Relaxed surfaces of Mg2ScBO5 (Pbam)

Miller indices refer to the conventional cell with roughly a = 9.4 Å, b = 12.5 Å, c = 3.1 Å. A slab's termination, or an adsorbate's site, needn't be the most stable one. Unless it was free, the lattice is the bulk crystal's, which may come from another functional.

A (201) slab (16 B, 32 Mg, 80 O and 16 Sc atoms), relaxed in r2SCAN:
144
Lattice="11.2352 0 0 0 12.4233 0 0 0 25.2193" pbc="T T F"
Mg 2.891 0.295 7.896
O 4.039 1.784 8.145
O 9.938 3.861 8.163
O 1.309 7.927 8.182
O 4.154 9.118 8.213
O 7.042 10.666 8.166
O 1.238 1.082 8.259
O 6.846 5.145 8.297
O 4.258 6.74 8.34
O 9.838 9.552 8.315
O 9.938 11.972 8.348
B 4.821 7.963 8.583
B 10.481 10.734 8.626
Sc 10.538 1.646 8.699
Sc 5.023 4.809 8.7
Mg 8.036 3.691 8.793
Mg 2.282 6.356 8.772
Sc 10.693 7.682 8.791
Mg 7.922 9.059 8.813
Mg 2.222 9.514 8.811
Sc 5.253 10.747 8.848
Mg 7.954 12.276 8.777
B 5.231 1.699 8.871
B 10.98 4.322 8.914
Mg 2.303 2.684 8.982
O 5.797 0.462 9.15
O 8.547 1.757 9.171
O 2.996 4.482 9.182
O 0.148 5.62 9.165
O 3.095 11.379 9.21
O 5.791 2.869 9.311
O 6.018 8.114 9.301
O 0.456 10.632 9.336
O 8.705 7.293 9.409
O 0.465 3.278 9.493
Mg 7.054 6.28 9.918
Mg 1.185 12.398 10.07
O 10.809 1.018 10.719
O 8.052 4.424 10.731
O 5.245 5.252 10.722
O 2.407 1.733 10.78
O 2.52 6.745 10.826
O 10.98 7.974 10.755
O 2.524 9.124 10.826
O 5.324 10.631 10.812
O 8.153 11.912 10.834
O 8.103 9.545 10.865
Sc 8.802 1.515 11.221
Sc 3.244 4.756 11.227
B 3.128 7.932 11.203
B 8.734 10.716 11.229
Mg 6.138 0.006 11.294
Mg 6.176 3.517 11.291
Mg 0.5 6.181 11.285
Mg 6.13 8.895 11.308
Mg 0.482 9.717 11.297
Mg 0.566 2.69 11.425
Sc 9.053 7.685 11.385
Sc 3.394 11.007 11.37
B 3.58 1.724 11.507
B 9.203 4.483 11.489
O 6.914 1.788 11.821
O 4.179 0.531 11.857
O 4.159 2.926 11.878
O 9.807 3.296 11.875
O 1.357 4.44 11.894
O 9.777 5.682 11.866
O 7.044 7.177 11.923
O 4.299 7.961 11.927
O 1.381 11.483 11.907
O 9.908 10.657 11.952
Mg 10.846 -0.001 12.639
Mg 5.356 6.211 12.58
O 9.158 0.966 13.296
O 0.668 1.75 13.292
O 6.294 4.446 13.267
O 3.586 5.271 13.313
O 0.808 9.138 13.341
O 6.395 9.507 13.345
O 3.61 10.651 13.325
O 0.788 6.743 13.363
O 9.287 7.999 13.398
O 6.425 11.893 13.354
B 1.386 7.936 13.712
B 6.999 10.695 13.731
Sc 7.149 1.473 13.835
Sc 1.572 4.796 13.85
Mg 4.401 8.901 13.794
Mg 10.072 2.683 13.911
Mg 4.484 3.505 13.922
Mg 10.064 6.218 13.925
Mg 10.026 9.729 13.928
Mg 4.466 12.393 13.934
B 1.839 1.72 14.016
B 7.468 4.504 13.99
Sc 7.399 7.727 13.998
Sc 1.723 10.968 13.992
O 2.447 0.533 14.393
O 2.443 2.912 14.394
O 8.099 3.333 14.355
O 10.878 4.42 14.407
O 8.049 5.7 14.386
O 2.559 7.945 14.44
O 5.222 1.762 14.464
O 5.393 7.23 14.5
O 8.15 10.635 14.489
O 10.957 11.464 14.497
Mg 3.782 6.187 15.149
Mg 9.148 0.068 15.301
O 4.501 9.49 15.727
O 7.497 1.082 15.81
O 10.183 1.902 15.918
O 4.511 4.421 15.883
O 10.411 9.081 15.909
O 1.872 5.168 16.01
O 7.655 7.969 16.048
O 1.971 10.694 16.038
O 10.404 6.674 16.069
O 4.819 11.832 16.054
Mg 2.663 8.895 16.237
B 10.971 7.91 16.349
B 5.222 10.534 16.305
Mg 2.685 0.144 16.447
Sc 5.508 1.47 16.428
Mg 8.279 2.847 16.407
Mg 2.745 3.303 16.408
Sc 10.948 4.536 16.372
Mg 8.247 6.064 16.442
Mg 8.166 9.903 16.427
Sc 5.664 7.858 16.521
Sc 11.179 11.021 16.519
B 0.145 1.751 16.636
B 5.721 4.522 16.593
O 0.708 0.528 16.879
O 6.364 3.341 16.904
O 6.264 5.761 16.871
O 9.356 11.357 16.922
O 3.658 1.716 17.037
O 0.812 2.906 17.006
O 3.728 7.293 16.96
O 9.16 4.455 17.054
O 0.927 7.996 17.075
O 6.264 10.073 17.057
Mg 2.076 6.507 17.324

A (001) slab (16 B, 32 Mg, 80 O and 16 Sc atoms), relaxed in r2SCAN:
144
Lattice="9.3848 0 0 0 12.4233 0 0 0 27.254" pbc="T T F"
O 0.809 1.758 7.387
O 8.576 10.665 7.387
Mg 0 0 7.58
O 8.278 5.082 7.612
O 1.107 7.342 7.612
Mg 9.28 3.446 7.653
Mg 0.104 8.977 7.653
Mg 0 6.212 8.828
O 7.932 0.421 8.922
O 1.453 12.002 8.922
O 5.823 1.56 9
B 7.185 1.606 8.987
Sc 2.032 1.686 8.96
O 7.863 2.815 9.029
O 3.333 3.264 8.976
O 1.2 4.287 8.965
B 2.598 4.432 8.99
Sc 6.951 4.846 8.977
Sc 2.434 7.577 8.977
B 6.787 7.991 8.99
O 8.185 8.136 8.965
O 6.052 9.159 8.976
O 1.521 9.609 9.029
Sc 7.353 10.737 8.96
B 2.2 10.817 8.987
O 3.561 10.863 9
O 3.202 5.65 9.087
O 6.183 6.773 9.087
Mg 4.692 0 9.404
Mg 4.696 2.71 10.418
Mg 4.692 6.212 10.442
Mg 4.689 9.713 10.418
O 0.891 1.801 10.542
O 5.628 4.418 10.501
O 8.298 5.248 10.515
O 1.086 7.176 10.515
O 3.757 8.005 10.501
O 8.494 10.623 10.542
Mg 0 0 10.569
O 3.564 1.008 10.579
Mg 9.363 3.534 10.594
Mg 0.022 8.89 10.594
O 5.82 11.415 10.579
Mg 0 6.212 12.046
O 7.994 0.527 12.066
Sc 2.225 1.49 12.099
B 7.289 1.725 12.08
O 5.908 1.769 12.081
O 8.011 2.915 12.097
O 3.314 3.309 12.085
O 1.207 4.441 12.07
B 2.595 4.495 12.08
Sc 6.873 4.727 12.056
O 3.293 5.691 12.094
O 6.092 6.732 12.094
Sc 2.511 7.696 12.056
B 6.79 7.928 12.08
O 8.178 7.982 12.07
O 6.071 9.115 12.085
O 1.374 9.508 12.097
B 2.096 10.698 12.08
O 3.477 10.654 12.081
Sc 7.16 10.934 12.099
O 1.391 11.896 12.066
Mg 4.692 0 12.191
Mg 0 0 13.647
O 3.615 0.966 13.646
O 0.94 1.785 13.631
Mg 4.708 2.7 13.6
O 5.633 4.427 13.623
O 8.308 5.245 13.608
Mg 4.692 6.212 13.607
O 1.077 7.178 13.608
O 3.752 7.996 13.623
Mg 4.676 9.723 13.6
O 8.445 10.639 13.631
O 5.77 11.457 13.646
Mg 0.016 3.512 13.654
Mg 9.369 8.912 13.654
Mg 0 6.212 15.063
Mg 4.692 0 15.208
O 7.985 0.52 15.16
Sc 2.181 1.484 15.198
B 7.287 1.716 15.174
O 5.899 1.77 15.184
O 8.007 2.903 15.169
O 3.318 3.297 15.157
O 1.215 4.443 15.173
B 2.596 4.487 15.174
Sc 6.917 4.722 15.155
O 3.302 5.684 15.188
O 6.083 6.739 15.188
Sc 2.468 7.701 15.155
B 6.788 7.937 15.174
O 8.17 7.981 15.173
O 6.066 9.127 15.157
O 1.378 9.52 15.169
B 2.097 10.707 15.174
O 3.485 10.653 15.184
Sc 7.204 10.939 15.198
O 1.4 11.903 15.16
O 3.606 0.964 16.739
Mg 4.67 2.678 16.66
O 5.583 4.411 16.712
O 8.257 5.204 16.675
Mg 4.692 6.212 16.685
O 1.128 7.22 16.675
O 3.802 8.012 16.712
Mg 4.714 9.745 16.66
O 5.779 11.459 16.739
Mg 0 0 16.812
O 0.935 1.793 16.753
Mg 0.004 3.502 16.836
Mg 9.381 8.922 16.836
O 8.449 10.63 16.753
Mg 0 6.212 17.85
O 7.895 0.562 18.167
O 3.171 3.397 18.225
O 6.214 9.026 18.225
O 1.49 11.862 18.167
Sc 2.258 1.366 18.277
B 7.29 1.78 18.264
O 5.892 1.924 18.289
O 8.025 2.947 18.278
Sc 6.725 4.525 18.294
B 2.493 4.605 18.267
O 1.131 4.651 18.254
O 3.24 5.79 18.332
O 6.145 6.633 18.332
B 6.892 7.818 18.267
O 8.254 7.772 18.254
Sc 2.66 7.898 18.294
O 1.36 9.476 18.278
O 3.493 10.499 18.289
B 2.095 10.644 18.264
Sc 7.127 11.058 18.277
Mg 4.692 0 18.426
O 3.586 1.13 19.642
Mg 4.588 2.765 19.601
Mg 4.797 9.658 19.601
O 5.799 11.293 19.642
Mg 4.692 6.212 19.674
O 5.501 4.453 19.867
O 3.884 7.97 19.867

A (111) slab (16 B, 32 Mg, 80 O and 16 Sc atoms), relaxed in r2SCAN:
144
Lattice="9.8799 0 0 0.9655 12.765 0 0 0 27.0033" pbc="T T F"
Sc 1.557 7.046 7.549
O 0.812 8.836 7.602
O 2.43 0.005 7.967
B 1.511 9.978 8.076
O 10.695 11.159 8.147
O 5.443 5.855 8.311
O 9.875 6.294 8.298
Mg 8.908 8.147 8.541
O 2.786 9.822 8.517
O 7.966 9.816 8.483
Mg 3.337 1.555 8.684
Sc 0.687 0.183 8.794
B 6.011 6.963 8.78
O 5.314 8.158 8.934
O 4.232 3.185 9.011
O 2.594 6.757 9.116
O 9.489 3.339 9.223
Mg 3.883 5.106 9.168
O 7.37 6.962 9.224
Mg 8.972 11.3 9.228
Mg 8.191 5.02 9.342
Mg 3.833 11.4 9.355
O 1.543 1.976 9.595
B 0.914 3.223 9.621
Sc 6.43 9.695 9.642
O 8.777 0.342 9.839
Mg 3.529 8.463 9.865
O 4.18 0.256 10.037
O 1.655 4.297 10.085
Mg 8.089 2.168 10.175
O 6.967 3.789 10.266
Sc 0.858 6.191 10.347
O 7.13 11.678 10.28
B 5.515 0.127 10.399
O 9.77 8.146 10.416
O 2.41 12.122 10.587
O 4.523 10.097 10.728
Sc 5.151 3.084 10.752
O 6.205 1.229 10.868
B 10.458 9.248 10.907
O 9.783 10.463 10.981
O 4.37 5.121 11.155
O 8.956 5.569 11.199
Mg 7.943 7.324 11.29
O 1.89 9.099 11.289
Mg 2.518 0.939 11.367
O 7.078 9.077 11.397
B 5.007 6.251 11.643
O 4.286 7.443 11.675
Sc 10.492 12.409 11.661
O 3.454 2.554 11.911
Mg 2.548 4.345 12.018
O 8.657 2.479 12.117
Mg 7.403 4.358 12.13
O 6.311 6.23 12.096
Mg 2.978 10.736 12.097
Mg 7.952 10.745 12.09
O 1.614 6.151 12.175
O 0.779 1.262 12.481
B 9.971 2.468 12.535
Sc 5.331 9.133 12.463
Mg 2.502 7.787 12.82
O 8.837 12.4 12.795
Mg 6.986 1.391 12.895
O 4.149 12.371 12.871
O 5.973 3.145 12.987
O 0.742 3.594 12.989
Sc 9.788 5.578 13.235
O 6.141 11.021 13.181
O 8.775 7.474 13.261
B 5.471 12.233 13.257
O 1.496 11.422 13.402
O 3.556 9.388 13.602
O 5.192 0.571 13.742
B 9.461 8.577 13.746
Sc 4.179 2.467 13.768
O 8.792 9.789 13.823
O 3.345 4.451 14.015
O 7.994 4.9 14.016
Mg 6.981 6.654 14.108
O 0.904 8.439 14.132
Mg 1.585 0.259 14.184
O 6.095 8.41 14.209
B 3.996 5.577 14.468
O 3.308 6.784 14.522
Sc 9.601 11.677 14.54
O 2.473 1.894 14.828
O 7.656 1.815 14.908
Mg 6.564 3.687 14.873
O 5.31 5.566 14.886
Mg 2.075 10.074 14.906
Mg 6.981 10.065 14.913
Mg 1.539 3.7 14.985
O 0.633 5.491 15.092
O 9.681 0.603 15.328
Sc 4.44 8.401 15.342
B 8.96 1.794 15.36
Mg 1.569 7.106 15.637
O 7.855 11.733 15.607
Mg 6.024 0.722 15.714
O 3.162 11.712 15.714
O 5.011 2.476 15.804
O 9.597 2.924 15.849
O 5.149 10.347 16.023
O 7.762 6.817 16.135
B 4.475 11.562 16.096
Sc 8.815 4.962 16.252
O 10.409 10.713 16.275
O 2.643 8.689 16.416
B 8.452 7.918 16.604
O 5.163 12.665 16.587
Sc 3.229 1.854 16.656
O 7 4.257 16.737
O 7.802 9.132 16.724
Mg 5.878 5.877 16.828
O 2.432 3.748 16.918
O 9.787 7.789 16.966
Mg 1.523 12.347 17.138
O 5.19 7.703 17.165
B 3.173 4.822 17.383
O 2.544 6.069 17.408
Sc 8.503 11.115 17.361
Mg 1.22 9.41 17.649
Mg 5.776 3.025 17.662
O 6.597 1.083 17.779
Mg 10.084 2.939 17.835
O 4.478 4.707 17.781
Mg 5.96 9.51 17.775
O 1.494 1.288 17.888
O 9.735 4.861 17.993
O 9.618 12.652 18.069
B 7.956 1.083 18.224
Sc 3.4 7.863 18.21
Mg 0.75 6.49 18.319
O 2.266 10.989 18.486
O 6.967 10.995 18.52
Mg 6.024 12.664 18.463
O 4.092 1.751 18.705
O 8.524 2.19 18.692
O 4.237 9.652 18.856
B 3.541 10.832 18.927
O 1.657 8.04 19.037
O 4.241 11.974 19.401
Sc 2.53 0.999 19.454

A (011) slab (16 B, 32 Mg, 80 O and 16 Sc atoms), relaxed in r2SCAN:
144
Lattice="9.3848 0 0 0 12.8014 0 0 0 27.9249" pbc="T T F"
Sc 2.374 1.331 7.829
O 3.765 2.76 7.799
O 0.528 6.789 7.831
Mg 9.363 8.636 8.143
O 1.566 3.242 8.23
B 2.855 3.769 8.159
O 8.481 10.359 8.218
O 3.216 5.028 8.486
O 6.459 6.288 8.829
Mg 8.51 5.864 8.949
Mg 9.313 11.905 8.95
O 3.542 0.275 8.987
O 0.828 0.837 8.966
Sc 2.109 6.712 9.015
B 6.703 7.566 9.15
O 5.86 8.624 9.272
O 1.487 8.842 9.444
Mg 4.719 1.948 9.455
O 8.061 7.877 9.455
Mg 0.179 2.708 9.635
Mg 4.89 5.38 9.736
O 5.618 3.568 9.754
B 2.135 10.023 9.805
Sc 7.305 9.999 9.862
O 3.474 10.121 9.868
O 8.493 4.285 10.064
O 1.342 11.147 10.127
O 7.913 12.125 10.305
O 3.686 6.956 10.427
Mg 4.641 11.679 10.35
B 7.267 0.527 10.55
O 5.879 0.573 10.483
O 1.009 6.217 10.591
Sc 2.189 0.262 10.666
O 8.007 1.659 10.828
Mg 4.581 8.715 10.858
O 3.328 2.057 10.993
Sc 6.914 3.545 11.129
Mg 0.023 7.92 11.063
O 1.227 3.069 11.333
B 2.605 3.2 11.335
O 8.506 9.615 11.382
O 5.804 10.385 11.401
O 3.237 4.361 11.645
Mg 0.026 4.872 11.802
O 6.119 5.457 11.769
Mg 0.001 11.298 11.849
Sc 2.569 6.343 12
O 3.609 12.273 11.955
B 6.79 6.611 12.102
O 0.934 0.221 12.189
O 8.175 6.656 12.207
O 6.055 7.771 12.333
Mg 4.711 1.155 12.377
Mg 0.011 1.909 12.588
O 1.407 8.096 12.572
O 5.674 2.814 12.696
O 3.501 9.215 12.73
B 2.124 9.258 12.825
Sc 7.153 9.506 12.908
O 8.36 3.587 13.02
Mg 4.733 4.56 13.077
O 1.427 10.414 13.148
Mg 4.698 10.933 13.19
O 7.994 11.456 13.371
O 1.08 5.46 13.483
O 3.771 6.268 13.617
B 7.3 12.62 13.622
O 5.919 12.692 13.581
Sc 2.228 12.343 13.697
O 8.031 0.963 13.923
Mg 9.379 7.135 13.94
O 3.339 1.34 14.002
Mg 4.687 7.969 13.985
Sc 6.92 2.761 14.228
O 1.226 2.412 14.344
B 2.607 2.484 14.303
O 8.463 8.836 14.308
O 5.772 9.644 14.442
O 3.302 3.648 14.554
Mg 0.006 4.171 14.735
O 6.12 4.69 14.777
Mg 0.041 10.544 14.848
O 3.668 11.517 14.905
Sc 2.461 5.598 15.017
B 6.816 5.846 15.1
O 8.193 5.889 15.195
O 0.981 12.29 15.229
Mg 4.703 0.394 15.337
O 6.1 7.008 15.353
Mg 0.019 1.147 15.548
O 1.363 7.333 15.592
O 5.626 2.081 15.736
O 3.483 8.448 15.718
B 2.098 8.493 15.823
Sc 7.261 8.761 15.925
O 8.301 2.831 15.97
Mg 4.694 3.806 16.076
Mg 4.719 10.232 16.123
O 1.427 9.647 16.156
O 7.93 10.743 16.28
O 1.111 4.719 16.524
O 3.814 5.489 16.543
B 7.297 11.904 16.59
O 5.919 12.035 16.592
Sc 2.221 11.558 16.796
O 8.02 0.246 16.932
Mg 4.716 7.184 16.862
O 3.315 0.643 17.097
Mg 9.273 6.389 17.067
Sc 6.882 2.04 17.259
O 5.702 8.887 17.334
O 1.186 1.73 17.442
B 2.575 1.776 17.375
O 8.378 8.148 17.498
O 3.221 2.979 17.62
Mg 9.334 3.425 17.575
O 6.034 3.957 17.798
O 3.801 10.819 17.861
O 8.166 4.983 18.057
Sc 2.613 5.105 18.063
B 6.827 5.081 18.119
Mg 0.197 9.724 18.189
O 0.926 11.535 18.171
Mg 4.871 12.396 18.29
Mg 0.026 0.354 18.47
O 6.179 6.262 18.481
O 3.368 7.227 18.47
O 1.167 6.48 18.653
B 2.011 7.538 18.775
O 8.235 2.027 18.938
Sc 6.801 8.392 18.91
O 5.521 1.465 18.959
Mg 4.621 3.199 18.975
Mg 3.818 9.24 18.976
O 1.767 8.816 19.096
O 7.908 10.076 19.439
O 3.789 4.745 19.707
O 6.258 11.862 19.695
Mg 4.671 6.468 19.782
B 7.547 11.334 19.766
Sc 7.066 0.972 20.095
O 5.22 8.315 20.094
O 8.457 12.344 20.126

A (010) slab (8 B, 16 Mg, 40 O and 8 Sc atoms), relaxed in r2SCAN:
72
Lattice="6.177 0 0 0 9.3848 0 0 0 27.3233" pbc="T T F"
Mg 1.512 5.231 7.91
O 1.088 7.374 7.998
O 4.346 7.521 8.005
Mg 5.827 8.74 8.137
O 2.952 3.847 8.315
O 0.142 3.864 8.378
O 6.135 1.125 8.846
Sc 4.616 2.622 8.751
Sc 1.58 2.385 8.94
O 3.2 1.283 9.153
B 4.511 7.206 9.286
B 1.468 7.26 9.302
O 1.639 5.954 9.749
O 4.611 5.97 9.862
O 1.555 8.258 10.244
O 4.764 8.264 10.235
Mg 3.126 4.717 10.31
Mg 6.175 4.739 10.279
O 4.674 3.331 10.701
Mg 3.173 0.152 10.83
O 1.556 3.355 10.774
Mg 0.044 0.15 10.978
O 1.583 1.235 11.827
O 4.705 1.231 11.849
B 4.684 2.6 11.913
B 1.585 2.609 11.962
O 3.119 5.648 12.013
O 0.078 5.662 11.976
Sc 4.687 6.918 12.026
Sc 1.608 6.955 12.155
O 3.152 8.355 12.608
O 0.06 8.351 12.669
O 4.684 3.287 13.093
O 1.604 3.261 13.156
Mg 0.057 4.696 13.647
Mg 1.603 0.037 13.659
Mg 3.145 4.688 13.677
Mg 4.691 9.348 13.665
O 1.596 6.098 14.23
O 4.693 6.124 14.167
O 0.064 1.03 14.715
O 3.149 1.034 14.654
Sc 4.697 2.429 15.169
Sc 1.598 2.466 15.297
O 0.03 3.737 15.31
O 3.167 3.722 15.348
B 1.595 6.785 15.411
B 4.673 6.776 15.361
O 4.672 8.15 15.496
O 1.617 8.154 15.474
Mg 3.132 9.234 16.346
O 4.645 6.03 16.55
Mg 0.084 9.233 16.493
O 1.585 6.054 16.622
Mg 3.087 4.646 17.044
Mg 0.037 4.668 17.014
O 1.676 1.121 17.088
O 4.644 1.127 17.079
O 1.523 3.414 17.461
O 4.727 3.431 17.575
B 4.557 2.125 18.021
B 1.422 2.178 18.037
O 0.111 8.102 18.17
Sc 4.668 7 18.383
O 3.046 8.26 18.477
Sc 1.527 6.763 18.573
O 3.231 5.521 18.945
O 6.041 5.538 19.008
Mg 2.738 0.645 19.186
O 1.257 1.864 19.318
O 4.176 2.01 19.325
Mg 4.601 4.154 19.413

A (201) slab (24 B, 48 Mg, 120 O and 24 Sc atoms), relaxed in r2SCAN with the first 74 atoms held:
216
Lattice="11.2352 0 0 0 12.4233 0 0 0 30.379" pbc="T T F"
Mg 10.91 0 12.61
Mg 5.292 6.212 12.61
O 9.179 0.959 13.319
O 0.703 1.79 13.287
O 6.321 4.422 13.287
O 3.561 5.253 13.319
O 0.834 6.746 13.373
O 9.256 7.99 13.37
O 0.801 9.13 13.351
O 6.418 9.505 13.351
O 3.638 10.645 13.37
O 6.452 11.889 13.373
Sc 7.157 1.471 13.837
Sc 1.54 4.741 13.837
B 1.411 7.947 13.752
B 7.028 10.688 13.752
Mg 4.443 0 13.9
Mg 10.099 2.696 13.925
Mg 4.481 3.516 13.925
Mg 10.061 6.212 13.9
Mg 4.405 8.908 13.875
Mg 10.023 9.727 13.875
B 1.858 1.736 14.047
B 7.475 4.476 14.047
Sc 7.347 7.682 13.962
Sc 1.729 10.952 13.962
O 2.434 0.534 14.426
O 5.248 1.778 14.429
O 2.468 2.918 14.448
O 8.085 3.293 14.448
O 10.865 4.433 14.429
O 8.052 5.678 14.426
O 5.325 7.171 14.48
O 2.566 8.001 14.513
O 8.183 10.634 14.513
O 10.942 11.464 14.48
Mg 9.212 0 15.19
Mg 3.594 6.212 15.19
O 7.481 0.959 15.899
O 10.24 1.79 15.866
O 4.623 4.422 15.866
O 1.863 5.253 15.899
O 7.558 7.99 15.95
O 10.338 9.13 15.931
O 4.72 9.505 15.931
O 1.94 10.645 15.95
O 10.372 6.746 15.953
O 4.754 11.889 15.953
B 10.948 7.947 16.332
B 5.33 10.688 16.332
Sc 5.459 1.471 16.417
Sc 11.077 4.741 16.417
Mg 2.745 0 16.479
Mg 8.4 2.696 16.504
Mg 2.783 3.516 16.504
Mg 8.363 6.212 16.479
Sc 5.649 7.682 16.542
Mg 2.707 8.908 16.454
Mg 8.325 9.727 16.454
Sc 0.031 10.952 16.542
B 0.16 1.736 16.627
B 5.777 4.476 16.627
O 0.736 0.534 17.006
O 3.55 1.778 17.009
O 0.77 2.918 17.028
O 6.387 3.293 17.028
O 9.167 4.433 17.009
O 6.354 5.678 17.006
O 3.627 7.171 17.06
O 0.867 8.001 17.092
O 6.485 10.634 17.092
O 9.244 11.464 17.06
Mg 7.514 0 17.769
Mg 1.896 6.212 17.769
Mg 2.912 0.289 7.901
O 4.057 1.781 8.149
O 9.934 3.846 8.153
O 1.309 7.92 8.182
O 4.147 9.114 8.205
O 7.047 10.662 8.161
O 1.252 1.071 8.251
O 6.842 5.136 8.304
O 4.262 6.734 8.342
O 9.843 9.546 8.314
O 9.94 11.966 8.345
B 4.817 7.961 8.58
B 10.486 10.727 8.62
Sc 10.545 1.634 8.69
Sc 5.02 4.796 8.712
Mg 8.036 3.684 8.8
Mg 2.284 6.349 8.771
Sc 10.692 7.667 8.783
Mg 7.926 9.052 8.807
Mg 2.22 9.51 8.806
Mg 7.957 12.271 8.78
B 5.244 1.692 8.881
B 10.978 4.312 8.901
Sc 5.263 10.729 8.851
Mg 2.308 2.68 8.973
O 0.145 5.609 9.149
O 5.809 0.453 9.159
O 8.558 1.749 9.186
O 2.994 4.476 9.177
O 3.108 11.375 9.223
O 5.804 2.859 9.329
O 6.01 8.125 9.3
O 0.464 10.63 9.324
O 8.696 7.284 9.395
O 0.464 3.265 9.477
Mg 7.038 6.276 9.924
Mg 1.214 12.389 10.056
O 10.826 1.007 10.723
O 8.057 4.415 10.734
O 5.237 5.242 10.733
O 10.973 7.965 10.748
O 2.414 1.722 10.766
O 2.528 6.744 10.823
O 2.515 9.121 10.823
O 5.337 10.626 10.819
O 8.158 11.906 10.835
O 8.108 9.538 10.861
Sc 8.821 1.502 11.229
Sc 3.236 4.747 11.233
B 3.123 7.933 11.211
B 8.742 10.708 11.221
Mg 6.186 3.519 11.315
Mg 0.514 6.191 11.294
Mg 6.125 8.888 11.319
Mg 0.489 9.703 11.283
Mg 6.151 12.421 11.301
Mg 0.573 2.686 11.41
Sc 9.042 7.669 11.371
Sc 3.417 10.976 11.382
B 3.581 1.716 11.501
B 9.205 4.476 11.493
O 6.932 1.778 11.846
O 4.178 0.518 11.854
O 4.157 2.915 11.879
O 9.804 3.287 11.891
O 1.344 4.436 11.859
O 9.782 5.674 11.864
O 7.018 7.158 11.901
O 4.283 7.98 11.948
O 9.924 10.655 11.933
O 1.404 11.473 11.891
O 8.523 1.768 18.431
O 2.882 4.444 18.446
O 5.788 0.946 18.478
O 0.167 5.261 18.488
O 8.627 6.73 18.525
O 5.874 7.99 18.533
O 8.649 9.126 18.5
O 3.001 9.499 18.488
O 0.226 10.648 18.52
O 3.023 11.886 18.515
B 9.224 7.927 18.878
B 3.601 10.687 18.886
Sc 3.763 1.458 19.008
Sc 9.388 4.764 18.997
Mg 0.998 8.898 18.969
Mg 6.68 2.676 19.06
Mg 1.082 3.491 19.096
Mg 6.655 6.209 19.078
Mg 6.619 9.731 19.064
Sc 9.569 10.959 19.146
Mg 1.057 12.403 19.085
B 9.683 1.721 19.168
B 4.064 4.497 19.158
Sc 3.985 7.713 19.151
O 4.698 3.327 19.518
O 4.647 5.694 19.544
O 10.278 0.532 19.556
O 1.833 1.754 19.631
O 10.291 2.909 19.556
O 7.469 4.414 19.56
O 10.391 7.934 19.613
O 4.749 10.627 19.645
O 7.569 11.454 19.646
O 1.98 7.219 19.656
Mg 0.356 6.178 20.323
Mg 5.767 0.064 20.455
O 1.106 9.476 20.902
O 4.109 1.072 20.984
O 7.002 9.071 21.05
O 6.795 1.913 21.079
O 1.107 4.418 21.055
O 9.698 5.163 21.156
O 6.997 6.665 21.22
O 4.248 7.961 21.193
O 9.811 10.688 21.202
O 1.426 11.821 21.23
Mg 10.497 8.891 21.406
Sc 7.543 4.518 21.528
B 7.561 7.903 21.498
B 1.828 10.524 21.478
Mg 10.521 0.137 21.608
Sc 2.114 1.455 21.596
Mg 4.88 2.841 21.572
Mg 10.585 3.298 21.573
Mg 4.849 6.059 21.599
Mg 4.769 9.896 21.579
Sc 2.261 7.845 21.689
Sc 7.785 11.007 21.667
B 7.989 1.749 21.799
B 2.32 4.516 21.759
O 8.544 0.522 22.037
O 2.866 5.755 22.034
O 2.963 3.334 22.065
O 0.318 7.282 22.128
O 5.964 11.347 22.075
O 0.262 1.709 22.197
O 8.658 2.903 22.174
O 5.758 4.45 22.218
O 8.749 7.993 22.23
O 2.871 10.058 22.226
Mg 9.893 6.501 22.478
